Relaxed structures from a DFT study of an O vacancy near the interface of amorphous HfO2 on amorphous InGaZn4O7

They can include metastable forms and reference structures, such as a clean host or a free molecule. Learned potentials proposed many of the starting structures, and made any amorphous part.

A reaction's end (Ga11H2Hf40In11O156Zn44), relaxed in HSE06:
264
Lattice="11 0 0 0 11 0 0 0 26.5684" pbc="T T T"
O 4.386 8.597 0.134
O 10.95 7.079 0.519
O 2.947 6.465 0.655
In 1.482 2.456 0.895
O 6.773 8.949 0.914
O 9.722 9.461 0.878
Zn 7.326 7.074 1.073
Zn 0.169 10.754 1.076
O 6.158 5.525 1.312
Zn 5.888 1.761 1.428
Zn 2.858 8.35 1.438
O 1.295 4.437 1.454
O 5.137 10.95 1.535
O 1.853 9.932 1.564
In 7.996 10.486 1.554
O 10.876 1.541 2.044
Zn 4.421 6.026 1.978
Zn 3.31 0.029 2.244
Zn 10.186 7.871 2.154
O 7.816 1.399 2.284
O 2.605 1.825 2.544
Zn 5.534 9.135 2.489
O 5.386 3.205 2.585
O 8.889 4.081 2.675
Zn 6.907 4.341 2.693
O 8.439 7.183 2.745
Ga 9.307 2.321 2.76
O 4.224 7.811 2.886
Zn 1.49 5.175 3.183
O 3.467 5.423 3.613
O 0.122 6.517 3.616
O 7.059 9.93 3.575
Zn 0.974 1.836 3.831
In 3.735 3.202 3.75
O 10.211 9.16 3.948
In 9.055 5.653 4.109
O 3.968 10.591 4.103
Zn 8.181 8.543 4.284
Zn 5.792 0.21 4.405
O 1.724 3.56 4.401
O 9.952 1.854 4.495
O 7.09 4.871 4.607
Ga 3.618 7.051 4.615
O 2.183 8.369 4.635
Ga 0.394 7.948 4.753
Zn 10.162 10.912 4.781
O 5.029 2.067 5.042
O 1.221 0.281 5.283
Ga 2.712 10.049 5.26
Zn 6.385 3.353 5.49
O 8.286 7.181 5.642
O 5.069 7.395 5.695
O 10.053 4.955 5.841
Zn 1.071 4.674 5.899
Zn 9.591 3.044 6.088
Zn 6.529 6.136 6.071
O 2.417 6.085 6.244
O 6.109 10.84 6.38
O 9.244 10.644 6.451
O 0.102 7.858 6.558
O 7.759 2.42 6.694
Zn 5.409 8.983 6.747
Zn 4.706 1.3 6.772
Ga 1.047 1.237 6.947
O 0.488 3.004 6.893
O 5.362 4.519 6.888
O 3.327 9.453 6.944
Ga 7.745 0.542 7.003
In 9.468 6.559 7.303
O 2.89 1.101 7.417
Zn 3.709 5.3 7.487
Zn 2.014 7.684 7.506
Zn 10.372 9.473 7.496
O 7.624 5.555 7.969
H 9.03 3.858 8.345
In 6.548 3.687 8.441
O 6.366 8.357 8.369
O 5.253 2.025 8.513
Ga 2.71 10.483 8.488
O 1.219 9.299 8.62
H 9.301 3.265 8.713
Zn 0.701 3.92 8.684
O 10.734 5.609 8.71
O 7.655 0.298 8.806
O 9.397 8.344 8.797
O 2.666 4.166 8.893
O 3.422 6.961 8.869
Zn 3.326 2.345 9.219
Ga 0.303 0.936 9.268
Zn 4.668 8.341 9.47
In 6.793 6.491 9.613
O 4.198 10.22 9.63
Zn 5.727 0.543 9.654
O 10.876 2.608 9.845
In 7.734 9.37 9.806
O 2.095 0.749 9.882
O 5.368 4.954 10.019
O 10.143 10.941 10.288
O 7.353 3.16 10.435
In 3.308 5.534 10.449
Ga 10.321 5.957 10.439
In 10.959 9.002 10.36
Zn 8.217 1.376 10.474
O 8.473 6.154 10.876
O 6.107 8.013 10.866
O 0.579 7.16 11.019
O 4.097 2.123 11.052
O 6.903 10.989 11.13
Zn 5.571 3.394 11.376
O 8.978 8.924 11.499
Zn 8.459 4.301 11.636
In 3.321 10.995 11.554
O 10.447 4.586 11.697
Zn 10.819 2.636 11.754
O 1.575 9.789 11.907
O 3.738 6.935 12.049
O 2.317 4.627 12.082
Zn 2.079 7.952 12.175
Zn 9.465 10.687 12.213
O 9.104 1.64 12.285
Zn 2.757 2.691 12.397
Zn 8.328 7.424 12.543
Ga 5.188 7.968 12.564
O 4.703 9.746 12.595
O 1.038 1.84 12.993
Zn 6.359 10.804 12.968
Zn 0.55 5.462 13.084
O 5.152 4.043 13.182
O 6.565 7.059 13.418
O 3.733 0.948 13.461
O 8.194 4.128 13.558
Zn 3.484 5.115 13.639
Zn 1.042 10.887 13.714
O 6.551 1.644 13.793
O 1.396 7.131 13.776
Ga 8.279 2.3 13.86
O 9.566 6.68 13.881
O 10.204 10.001 13.867
Zn 6.504 5.116 13.968
Zn 10.754 8.148 14.338
O 7.158 9.611 14.301
O 2.958 3.21 14.402
O 10.929 4.28 14.643
Zn 4.075 10.271 14.621
Hf 4.812 2.252 14.685
O 4.516 8.212 14.733
O 2.179 9.738 14.889
Hf 1.138 2.706 14.991
O 9.302 1.541 15.179
Hf 9.279 5.28 15.352
Hf 2.578 7.725 15.425
Hf 8.744 10.345 15.374
O 3.096 5.768 15.45
Hf 6.51 7.863 15.53
O 0.975 0.875 15.612
O 7.267 5.912 15.613
O 4.776 0.702 16.019
O 5.096 3.778 16.046
O 8.478 8.359 16.105
O 8.195 3.779 16.232
O 0.645 7.953 16.159
O 7.545 0.47 16.56
O 10.253 10.007 16.613
O 1.83 3.323 16.813
Hf 1.307 10.286 16.873
O 5.383 6.574 17.018
O 5.877 9.109 17.015
Hf 3.382 4.64 17.133
O 9.817 6.039 17.136
Hf 8.732 2.085 17.221
O 2.902 8.777 17.19
Hf 6.591 4.719 17.373
Hf 10.093 8.048 17.463
Hf 5.849 0.076 17.672
O 1.934 0.708 18.085
O 10.244 3.516 18.054
Hf 4.476 7.929 18.187
O 10.138 1.039 18.302
O 7.237 2.854 18.324
O 2.979 6.233 18.325
Hf 0.899 2.31 18.518
O 4.88 4.262 18.502
O 0.318 9.401 18.641
O 7.673 5.803 18.742
O 8.744 8.661 18.917
O 7.478 0.274 19.022
O 4.727 9.881 18.965
O 5.082 1.484 19.213
O 2.312 3.8 19.211
Hf 9.54 5.093 19.192
O 0.307 6.868 19.341
Hf 9.348 10.603 19.568
O 5.628 7.426 19.837
Hf 4.176 3.223 20.088
Hf 1.841 5.675 20.086
Hf 7.191 1.973 20.318
Hf 7.655 7.688 20.3
O 8.641 3.617 20.373
Hf 1.054 8.758 20.368
O 0.62 1.993 20.521
O 2.743 7.564 20.636
O 2.383 10.302 20.56
Hf 4.34 10.963 20.555
O 10.935 4.668 20.722
O 8.967 1.107 20.852
O 8.974 6.394 20.925
O 5.884 3.4 21.109
O 10.864 10.33 21.051
O 3.315 1.657 21.179
O 3.562 4.985 21.184
O 8.342 9.501 21.283
O 6.141 0.506 21.433
Hf 9.999 2.72 21.571
Hf 4.679 7.376 21.67
Hf 1.567 0.699 21.836
O 4.692 9.435 21.896
O 10.945 7.978 22.057
O 6.694 7.981 22.162
O 1.394 5.93 22.306
Hf 10.216 5.878 22.456
O 5.731 5.874 22.641
O 7.835 2.518 22.668
Hf 6.565 10.035 22.728
Hf 9.861 9.847 22.838
O 10.835 1.149 22.943
O 1.737 3.266 23.01
Hf 6.531 4.057 22.968
O 1.633 9.714 22.996
Hf 2.961 4.689 23.139
O 10.286 3.93 23.184
O 8.259 5.475 23.424
O 3.55 7.243 23.358
Hf 1.525 7.704 23.448
O 4.613 3.475 23.641
O 8.265 10.869 23.559
O 2.347 0.986 23.781
O 8.821 8.254 23.778
Hf 7.095 7.063 24.086
O 5.714 0.575 24.23
O 10.953 6.707 24.449
Hf 0.533 2.452 24.505
O 6.035 8.875 24.505
Hf 7.741 1.493 24.65
O 10.778 9.642 24.718
Hf 4.041 1.874 24.856
Zn 9.126 4.124 24.878
O 2.462 5.65 24.871
O 7.17 3.563 24.961
Hf 1.83 10.419 24.984
O 9.528 2.079 25.1
O 5.587 6.107 25.252
O 2.148 8.403 25.265
Hf 3.895 7.147 25.471
O 2.381 2.865 25.637
Hf 9.85 8.07 25.622
O 3.652 0.006 25.748
O 10.966 4.096 25.718
O 8.187 6.979 25.892
O 0.807 0.844 26.057
Hf 5.541 10.167 26.066
O 7.267 0.364 26.31
Zn 5.891 4.382 26.256
O 5.109 2.574 26.37
Hf 1.092 5.598 26.397

A reaction's end (Ga11H2Hf40In11O156Zn44), relaxed in HSE06:
264
Lattice="11 0 0 0 11 0 0 0 26.5684" pbc="T T T"
O 4.402 8.597 0.124
O 10.967 7.084 0.534
O 2.968 6.456 0.65
In 1.516 2.481 0.828
O 6.789 8.935 0.919
O 9.751 9.463 0.886
Zn 7.361 7.074 1.094
Zn 0.205 10.752 1.057
O 6.201 5.516 1.308
Zn 5.938 1.764 1.397
Zn 2.892 8.344 1.446
O 1.317 4.438 1.451
O 5.198 10.953 1.499
O 1.893 9.938 1.552
In 8.015 10.472 1.553
O 10.908 1.558 2.003
Zn 4.455 6.004 1.956
Zn 3.368 0.047 2.171
Zn 10.208 7.872 2.169
O 7.851 1.385 2.292
O 2.7 1.861 2.435
Zn 5.553 9.142 2.518
O 5.453 3.2 2.564
O 8.938 4.064 2.691
Zn 6.963 4.341 2.689
Ga 9.34 2.302 2.771
O 8.48 7.161 2.771
O 4.268 7.771 2.873
Zn 1.536 5.127 3.194
O 3.511 5.381 3.603
O 7.128 9.904 3.57
Zn 1.041 1.835 3.665
In 3.807 3.177 3.728
O 0.158 6.443 3.651
O 10.288 9.112 3.947
O 4.112 10.498 3.996
In 9.109 5.619 4.135
Zn 8.243 8.533 4.323
Zn 5.894 0.21 4.392
O 1.789 3.494 4.423
O 10.001 1.817 4.5
O 7.136 4.849 4.615
Ga 3.663 7.008 4.597
O 2.228 8.311 4.591
Ga 0.446 7.886 4.762
Zn 10.236 10.884 4.753
O 1.421 0.322 4.936
O 5.117 2.04 5.015
Ga 2.808 9.998 5.123
Zn 6.451 3.333 5.503
O 8.324 7.136 5.66
O 5.089 7.379 5.699
Zn 1.102 4.622 5.907
O 10.098 4.877 5.884
Zn 9.651 2.964 6.131
Zn 6.55 6.118 6.065
O 2.435 6.04 6.245
O 9.191 10.497 6.332
O 6.163 10.823 6.375
Ga 1.333 1.275 6.58
O 0.123 7.789 6.559
Zn 5.401 8.985 6.741
Zn 4.829 1.289 6.771
O 7.827 2.401 6.771
O 0.555 2.884 6.936
O 5.403 4.501 6.882
O 3.314 9.507 6.875
Ga 7.819 0.49 7.026
H 0.75 10.917 7.204
O 3.005 1.179 7.343
In 9.474 6.507 7.331
Zn 10.378 9.422 7.446
Zn 3.742 5.275 7.485
Zn 1.99 7.621 7.54
O 7.644 5.525 8.012
H 10.14 1.019 8.068
In 6.608 3.664 8.437
O 6.323 8.351 8.378
Ga 2.583 10.497 8.397
O 5.277 2.038 8.527
Zn 0.688 3.912 8.721
O 1.229 9.182 8.664
O 7.631 0.246 8.821
O 10.696 5.578 8.756
O 9.387 8.365 8.799
O 2.648 4.177 8.871
O 3.429 6.95 8.862
Zn 3.276 2.335 9.129
Ga 0.018 1.092 9.36
Zn 4.614 8.387 9.466
Zn 5.692 0.51 9.616
O 1.851 0.805 9.616
In 6.733 6.481 9.615
O 4.077 10.269 9.594
In 7.704 9.345 9.829
O 10.775 2.775 9.963
O 5.328 4.933 10.018
O 7.333 3.151 10.44
In 3.283 5.534 10.446
In 10.923 9.03 10.354
Zn 8.159 1.358 10.519
Ga 10.275 5.961 10.481
O 10.102 10.947 10.464
O 8.414 6.153 10.885
O 6.037 8.012 10.862
O 3.969 2.079 10.995
O 0.518 7.19 11.05
O 6.824 10.991 11.131
Zn 5.5 3.358 11.333
In 3.298 0.01 11.521
O 8.908 8.909 11.53
Zn 8.403 4.305 11.656
O 10.383 4.651 11.794
Zn 10.743 2.701 11.865
O 1.583 9.836 11.895
O 2.281 4.629 12.071
O 3.692 6.932 12.062
Zn 2.044 7.979 12.164
O 9.041 1.65 12.331
Zn 9.397 10.671 12.283
Zn 2.701 2.699 12.401
Zn 8.284 7.405 12.563
Ga 5.144 7.969 12.57
O 4.661 9.75 12.592
O 0.996 1.851 13.024
Zn 6.322 10.801 12.98
O 5.11 4.019 13.147
Zn 0.522 5.507 13.124
O 3.706 0.969 13.443
O 6.513 7.045 13.427
O 8.146 4.133 13.585
Zn 3.454 5.126 13.619
Zn 1.02 10.906 13.721
O 6.513 1.637 13.814
O 1.374 7.169 13.78
Ga 8.232 2.307 13.901
O 9.532 6.697 13.909
O 10.191 10.007 13.901
Zn 6.445 5.098 13.985
O 7.144 9.608 14.3
O 2.925 3.225 14.406
Zn 10.725 8.157 14.359
Zn 4.041 10.288 14.611
Hf 4.775 2.257 14.685
O 10.906 4.295 14.668
O 4.493 8.232 14.736
O 2.152 9.757 14.899
Hf 1.113 2.722 15.017
O 9.282 1.55 15.203
Hf 9.248 5.285 15.363
O 3.078 5.784 15.437
Hf 2.562 7.743 15.43
Hf 8.719 10.344 15.394
Hf 6.486 7.865 15.531
O 0.951 0.892 15.642
O 7.239 5.913 15.622
O 4.741 0.707 16.022
O 5.09 3.8 16.026
O 8.454 8.362 16.118
O 8.176 3.78 16.249
O 0.63 7.961 16.171
O 7.513 0.481 16.555
O 10.227 10.011 16.636
O 1.831 3.339 16.827
Hf 1.287 10.296 16.888
O 5.354 6.575 17.02
O 5.857 9.113 17.015
Hf 3.378 4.663 17.123
O 9.797 6.042 17.146
Hf 8.719 2.083 17.239
O 2.886 8.787 17.198
Hf 6.58 4.723 17.383
Hf 10.079 8.049 17.473
Hf 5.828 0.083 17.67
O 1.932 0.71 18.1
O 10.237 3.518 18.058
Hf 4.46 7.936 18.194
O 10.138 1.041 18.306
O 7.224 2.867 18.337
O 2.966 6.239 18.33
Hf 0.895 2.314 18.522
O 4.867 4.259 18.493
O 0.308 9.401 18.652
O 7.662 5.812 18.754
O 8.733 8.663 18.922
O 7.482 0.286 19.009
O 4.723 9.883 18.971
O 5.08 1.483 19.214
O 2.304 3.801 19.23
Hf 9.535 5.095 19.196
O 0.304 6.866 19.347
Hf 9.348 10.602 19.571
O 5.621 7.425 19.836
Hf 4.172 3.222 20.087
Hf 1.836 5.671 20.097
Hf 7.191 1.972 20.319
Hf 7.649 7.677 20.296
O 8.639 3.619 20.376
Hf 1.055 8.755 20.376
O 0.613 1.991 20.52
O 2.741 7.561 20.646
O 2.387 10.298 20.567
Hf 4.344 10.96 20.564
O 10.929 4.669 20.728
O 8.968 1.108 20.849
O 8.975 6.393 20.927
O 5.885 3.401 21.106
O 10.865 10.326 21.055
O 3.318 1.657 21.172
O 3.567 4.984 21.195
O 8.341 9.501 21.288
O 6.148 0.504 21.433
Hf 9.995 2.72 21.573
Hf 4.685 7.368 21.675
Hf 1.57 0.704 21.829
O 4.707 9.43 21.896
O 10.95 7.966 22.062
O 6.704 7.969 22.159
O 1.398 5.916 22.313
Hf 10.215 5.879 22.459
O 5.744 5.87 22.644
O 7.848 2.518 22.662
Hf 6.59 10.023 22.714
Hf 9.88 9.842 22.847
O 10.84 1.14 22.945
O 1.73 3.237 22.96
Hf 6.539 4.054 22.964
O 1.623 9.702 22.994
Hf 2.951 4.659 23.14
O 10.296 3.927 23.192
O 8.274 5.473 23.426
O 3.564 7.255 23.363
Hf 1.538 7.69 23.451
O 4.622 3.466 23.623
O 8.282 10.866 23.555
O 2.375 0.97 23.762
O 8.838 8.249 23.783
Hf 7.111 7.059 24.093
O 5.736 0.574 24.228
Hf 0.54 2.452 24.484
O 10.965 6.704 24.465
O 6.063 8.872 24.498
Hf 7.76 1.488 24.644
O 10.785 9.65 24.733
Hf 4.071 1.858 24.837
Zn 9.14 4.122 24.885
O 2.465 5.656 24.858
O 7.185 3.559 24.955
Hf 1.848 10.413 24.973
O 9.544 2.082 25.099
O 5.601 6.104 25.254
O 2.155 8.398 25.267
Hf 3.909 7.144 25.467
O 2.405 2.885 25.57
Hf 9.865 8.071 25.632
O 3.671 0 25.743
O 10.992 4.089 25.723
O 8.206 6.975 25.899
O 0.837 0.852 26.041
Hf 5.567 10.16 26.061
O 7.299 0.359 26.304
Zn 5.913 4.379 26.253
O 5.12 2.576 26.356
Hf 1.105 5.608 26.396
